Relaxed surfaces of MgSeO3 (C2/c)

Miller indices refer to the conventional cell with roughly a = 15.8 Å, b = 10.0 Å, c = 15.0 Å, beta = 110.7°. A slab's termination, or an adsorbate's site, needn't be the most stable one. Unless it was free, the lattice is the bulk crystal's, which may come from another functional.

A (100) slab (32 Mg, 96 O and 32 Se atoms), relaxed in r2SCAN:
160
Lattice="10.0038 0 0 0 14.9552 0 0 0 27.9652" pbc="T T F"
O 7.826 0.621 7.138
O 2.177 8.099 7.138
O 9.86 6.143 7.314
O 0.144 13.621 7.314
Se 1.024 5.078 7.853
Se 8.98 12.556 7.853
Se 3.74 2.196 8.055
Se 6.264 9.674 8.055
Mg 1.095 0.06 8.213
Mg 8.909 7.537 8.213
Se 8.159 1.664 8.327
O 2.072 1.815 8.276
Se 1.845 9.142 8.327
O 7.932 9.293 8.276
O 3.831 3.833 8.378
O 6.172 11.311 8.378
Se 6.199 5.204 8.526
Se 3.805 12.681 8.526
O 0.052 4.042 8.845
O 9.952 11.52 8.845
O 7.482 6.322 8.906
O 2.521 13.8 8.906
O 1.871 5.868 9.105
O 8.133 13.346 9.105
O 9.673 1.014 9.159
O 0.33 8.492 9.159
O 4.366 1.556 9.499
O 6.787 3.948 9.51
O 5.087 5.987 9.531
O 5.638 9.034 9.499
O 3.217 11.426 9.51
O 4.917 13.464 9.531
O 7.233 1.178 9.71
O 2.771 8.655 9.71
Mg 0.889 2.485 9.972
Mg 9.115 9.963 9.972
Mg 8.632 4.731 10.14
Mg 3.427 4.963 10.066
Mg 1.372 12.209 10.14
Mg 6.577 12.441 10.066
Mg 1.462 7.291 10.522
Mg 6.251 7.384 10.475
Mg 8.542 14.769 10.522
Mg 3.753 14.861 10.475
Mg 5.902 2.311 10.683
Mg 4.101 9.789 10.683
O 2.261 3.553 10.959
O 9.753 6.219 11.003
O 7.742 11.03 10.959
O 0.251 13.696 11.003
O 1.918 0.762 11.058
O 8.086 8.239 11.058
O 9.403 3.212 11.19
O 0.601 10.69 11.19
O 3.009 6.355 11.493
O 6.995 13.832 11.493
O 4.674 3.793 11.615
O 5.33 11.27 11.615
O 7.323 5.877 11.662
O 2.68 13.355 11.662
O 5.079 0.635 11.816
O 4.925 8.112 11.816
Se 8.634 6.96 12.045
Se 1.37 14.438 12.045
O 8.932 0.885 12.259
O 7.112 2.87 12.315
Se 3.195 3.115 12.324
O 1.072 8.363 12.259
O 2.891 10.348 12.315
Se 6.809 10.592 12.324
Se 8.77 2.518 12.606
Se 1.234 9.995 12.606
Se 3.806 7.189 12.732
Se 6.198 14.667 12.732
Mg 6.152 4.594 12.942
Mg 3.852 12.071 12.942
O 2.672 4.187 13.489
O 4.809 6.029 13.464
O 7.332 11.664 13.489
O 5.195 13.506 13.464
O 5.195 3.4 14.501
O 7.332 5.242 14.476
O 4.809 10.877 14.501
O 2.672 12.719 14.476
Mg 3.852 4.835 15.023
Mg 6.152 12.312 15.023
Se 6.198 2.239 15.233
Se 3.806 9.717 15.233
Se 1.234 6.911 15.359
Se 8.77 14.388 15.359
Se 6.809 6.314 15.642
O 2.891 6.558 15.65
Se 3.195 13.791 15.642
O 7.112 14.036 15.65
O 8.932 1.065 15.706
O 1.072 8.543 15.706
Se 1.37 2.468 15.92
Se 8.634 9.946 15.92
O 5.079 1.316 16.149
O 4.925 8.794 16.149
O 2.68 3.551 16.304
O 5.33 5.636 16.35
O 7.323 11.028 16.304
O 4.674 13.113 16.35
O 6.995 3.074 16.473
O 3.009 10.551 16.473
O 0.601 6.216 16.775
O 9.403 13.694 16.775
O 1.918 1.189 16.907
O 8.086 8.667 16.907
O 0.251 3.21 16.962
O 7.742 5.875 17.006
O 9.753 10.687 16.962
O 2.261 13.353 17.006
Mg 4.101 7.117 17.282
Mg 5.902 14.595 17.282
Mg 8.542 2.137 17.443
Mg 1.462 9.614 17.443
Mg 3.753 2.044 17.491
Mg 6.251 9.522 17.491
Mg 1.372 4.697 17.825
Mg 8.632 12.175 17.825
Mg 6.577 4.465 17.899
Mg 3.427 11.943 17.899
Mg 9.115 6.943 17.993
Mg 0.889 14.421 17.993
O 7.233 0.773 18.256
O 2.771 8.251 18.256
O 4.917 3.441 18.434
O 5.087 10.919 18.434
O 4.366 0.395 18.466
O 3.217 5.48 18.455
O 5.638 7.872 18.466
O 6.787 12.958 18.455
O 9.673 0.936 18.807
O 0.33 8.414 18.807
O 8.133 3.56 18.86
O 1.871 11.038 18.86
O 2.521 3.106 19.059
O 9.952 5.386 19.12
O 7.482 10.583 19.059
O 0.052 12.864 19.12
Se 3.805 4.225 19.439
Se 6.199 11.702 19.439
Se 8.159 0.286 19.639
O 6.172 5.595 19.587
Se 1.845 7.764 19.639
O 3.831 13.073 19.587
O 2.072 0.135 19.689
O 7.932 7.613 19.689
Mg 1.095 1.891 19.752
Mg 8.909 9.369 19.752
Se 6.264 7.232 19.91
Se 3.74 14.71 19.91
Se 8.98 4.35 20.112
Se 1.024 11.828 20.112
O 0.144 3.285 20.651
O 9.86 10.763 20.651
O 7.826 1.329 20.828
O 2.177 8.807 20.828

A (001) slab (16 Mg, 48 O and 16 Se atoms), relaxed in r2SCAN with the first 33 atoms held:
80
Lattice="9.2865 0 0 -3.8983 8.4287 0 0 0 28.4446" pbc="T T F"
Se 3.754 4.934 11.48
Se 4.726 0.801 11.68
O 1.546 7.683 11.776
O -0.141 2.312 11.901
O 6.766 4.159 11.899
O 2.162 4.629 12.033
O -0.273 5.423 12.072
Se -1.941 5.757 12.152
O 4.518 7.713 12.391
Mg 7.238 2.431 12.992
Mg 1.227 6.273 13.196
O -2.123 6.022 13.798
Se 4.201 7.767 14.036
O 7.096 0.712 14.116
O 5.353 2.589 14.156
O 2.994 6.571 14.289
O 0.318 7.955 14.287
O -0.903 3.312 14.412
Se 0.803 3.309 14.508
Se 4.961 4.162 14.708
O 0.845 5.048 14.913
Se -1.121 8.259 15.153
Mg 5.459 0.892 15.29
Mg -1.312 5.059 15.446
O 3.494 3.92 15.533
O 1.094 2.474 15.921
O 6.117 4.335 15.934
Mg 2.463 5.75 16.124
O -1.188 6.946 16.23
O 3.502 0.929 16.289
O 1.72 7.606 16.895
O 6.41 1.589 16.954
Mg 2.759 2.785 17.06
O 4.045 6.117 7.124
O 0.109 3.477 7.223
O 7.502 1.261 7.323
Se 4.709 4.581 7.293
Se 5.973 0.689 7.636
O 3.26 3.92 8.045
Se -0.538 4.679 8.174
Mg -0.361 1.933 8.422
O 5.306 1.988 8.538
Mg 2.594 5.897 8.478
O 5.796 4.747 8.584
O 2.335 7.912 8.824
O 0.799 5.226 9.112
Mg 3.392 2.356 9.259
O -1.105 3.61 9.466
O 1.374 2.255 9.825
O 8.822 0.547 9.917
Mg 6.172 3.333 9.98
O 3.478 6.044 10.241
O 3.739 0.68 10.34
O 4.168 3.485 10.701
Mg 3.266 8.032 10.681
Mg 0.541 4.073 10.839
Se 0.705 1.135 11.009
O 6.273 1.556 11.208
O -0.883 4.177 17.256
O 4.062 6.083 17.316
O 1.755 4.571 17.632
Mg 6.545 3.469 17.743
Mg -0.241 7.7 17.903
Se 6.374 0.265 18.025
O 4.408 3.512 18.24
Se 0.299 4.333 18.459
Se 4.416 5.224 18.692
O 6.113 5.308 18.699
O 2.296 1.988 18.835
O 4.941 0.526 18.928
O -0.057 5.945 18.947
O -1.797 7.879 19.311
O 7.199 2.6 19.454
Mg 4.187 2.164 19.872
Mg -1.815 6.008 19.897
Se 1.661 0.956 20.033
O 2.877 1.215 21.135
Se 6.94 3.038 21.096
O 5.259 3.221 21.097
O -1.761 4.624 21.209

A (201) slab (32 Mg, 96 O and 32 Se atoms), relaxed in r2SCAN with the first 80 atoms held:
160
Lattice="10.0038 0 0 -5.0019 19.1712 0 0 0 28.6838" pbc="T T F"
O 1.872 12.826 11.639
O 1.945 18.258 11.739
O -2.333 18.769 11.713
Mg 5.946 14.442 11.808
Mg 3.833 8.762 11.92
Se 1.353 11.253 12.052
O 5.212 18.294 12.133
Se 6.783 2.394 12.219
Se 1.197 3.055 12.205
O 7.33 8.197 12.228
O 5.065 12.449 12.234
Mg -1.31 16.9 12.248
O 2.855 2.615 12.304
Mg 3.556 17.099 12.262
O -0.58 15.034 12.522
O 2.304 15.466 12.494
O 5.295 1.483 12.6
Se 6.179 11.24 12.716
O -1.072 12.488 12.715
O 4.819 7.064 12.87
O 5.184 9.882 12.958
O 1.072 4.458 13.113
Se 3.825 5.706 13.113
O 4.709 15.463 13.228
O 7.7 1.48 13.335
O 0.58 1.912 13.307
O -2.855 14.331 13.525
Mg 1.31 0.046 13.581
O 4.939 4.497 13.595
O 2.673 8.749 13.6
Se -1.197 13.891 13.624
Se 3.221 14.552 13.61
Mg 1.446 19.018 13.566
O -0.21 17.823 13.696
Se -1.353 5.693 13.777
Mg 6.171 8.184 13.908
Mg 4.057 2.504 14.021
O -2.669 17.348 14.116
O 3.057 17.859 14.089
O 8.132 4.12 14.19
O 3.13 0.566 14.494
O 3.057 5.998 14.594
O 7.335 6.509 14.568
Mg 9.059 2.181 14.663
Mg -3.833 15.673 14.776
Se -1.353 18.164 14.907
O -0.21 6.034 14.988
O 9.941 0.188 15.089
Mg 6.312 4.639 15.103
Mg 1.446 4.839 15.117
Se 3.221 9.305 15.074
Se -1.197 9.966 15.06
O 2.673 15.108 15.083
O 7.149 9.526 15.159
O 2.698 3.206 15.349
O 5.582 2.774 15.377
O 4.709 8.394 15.455
O 6.074 0.228 15.57
Se 3.825 18.151 15.571
O 5.184 13.975 15.725
O 4.819 16.794 15.813
O -1.072 11.369 15.968
Se 6.179 12.617 15.968
O 0.293 3.203 16.084
O 2.304 8.391 16.19
O -0.58 8.823 16.162
O 7.857 2.071 16.38
Mg 3.556 6.758 16.422
Mg -1.31 6.957 16.436
O 5.065 11.409 16.45
Se 6.199 1.631 16.479
Se 1.781 2.292 16.465
O -2.673 15.66 16.456
O 5.212 5.563 16.551
Se 1.353 12.604 16.632
Mg 3.833 15.095 16.763
O 1.945 5.599 16.945
Mg 5.946 9.415 16.876
O 7.671 5.088 16.971
O 1.872 11.031 17.045
Se -0.768 10.498 7.669
O 0.385 11.688 7.696
O -2.046 13.93 7.843
Se 3.804 11.092 7.99
O 2.903 9.744 8.31
O 0.084 9.167 8.401
O 2.934 12.365 8.763
Mg 1.144 13.097 8.812
O -1.853 10.917 8.919
O 4.981 11.103 9.238
Se -1.825 14.595 9.303
Se 3.735 15.288 9.368
Mg -0.661 7.753 9.513
O 2.061 14.879 9.468
O 7.476 8.069 9.571
Mg 6.521 9.952 9.641
Mg 1.603 9.5 9.787
O -0.331 13.745 9.903
O 4.969 0.086 10.085
O 0.444 6.197 10.059
O 3.904 16.705 10.255
Se 1.109 18.04 10.255
O -2.771 13.672 10.427
O 5.288 8.547 10.532
O 4.395 14.188 10.487
O 7.224 1.913 10.736
O 2.598 7.7 10.671
O 0.333 11.029 10.71
Mg -1.442 12.093 10.694
Mg 3.809 12.271 10.659
O 0.081 16.745 10.764
Se 6.548 7.466 10.924
Se -3.671 17.923 10.922
O 0.266 8.458 11.155
Mg 0.915 14.851 11.198
Mg 3.909 1.078 11.335
O 2.734 10.482 11.278
O 7.005 10.921 11.273
O -3.132 16.377 11.348
Se 1.183 7.022 11.351
Mg 8.911 3.608 17.349
O 6.872 7.48 17.336
Se 1.183 16.835 17.333
O -2.999 12.936 17.411
O 2.734 13.376 17.406
Mg 0.915 9.006 17.486
O 0.266 15.399 17.529
Se 6.333 5.934 17.762
Se -3.455 16.391 17.76
O 2.222 2.773 17.948
O 0.081 7.112 17.92
Mg 3.809 11.586 18.025
Mg -1.442 11.764 17.99
O 0.333 12.828 17.974
O 2.598 16.157 18.013
O 4.395 9.669 18.196
O 5.288 15.31 18.152
O 7.233 10.185 18.257
Se 1.109 5.817 18.429
O 3.904 7.153 18.428
O -0.033 4.6 18.599
O 0.444 17.66 18.625
O -0.331 10.112 18.781
Mg 1.603 14.357 18.897
Mg -3.482 13.905 19.043
O -2.528 15.788 19.113
O 2.061 8.978 19.216
Mg -0.661 16.104 19.171
Se 3.735 8.569 19.316
Se -1.825 9.262 19.381
O 4.981 12.755 19.446
O -1.853 12.94 19.765
Mg 1.144 10.76 19.872
O 2.934 11.492 19.921
O 0.084 14.69 20.283
O 2.903 14.113 20.374
Se 3.804 12.765 20.693
O -2.046 9.927 20.841
O 0.385 12.169 20.988
Se -0.768 13.359 21.015
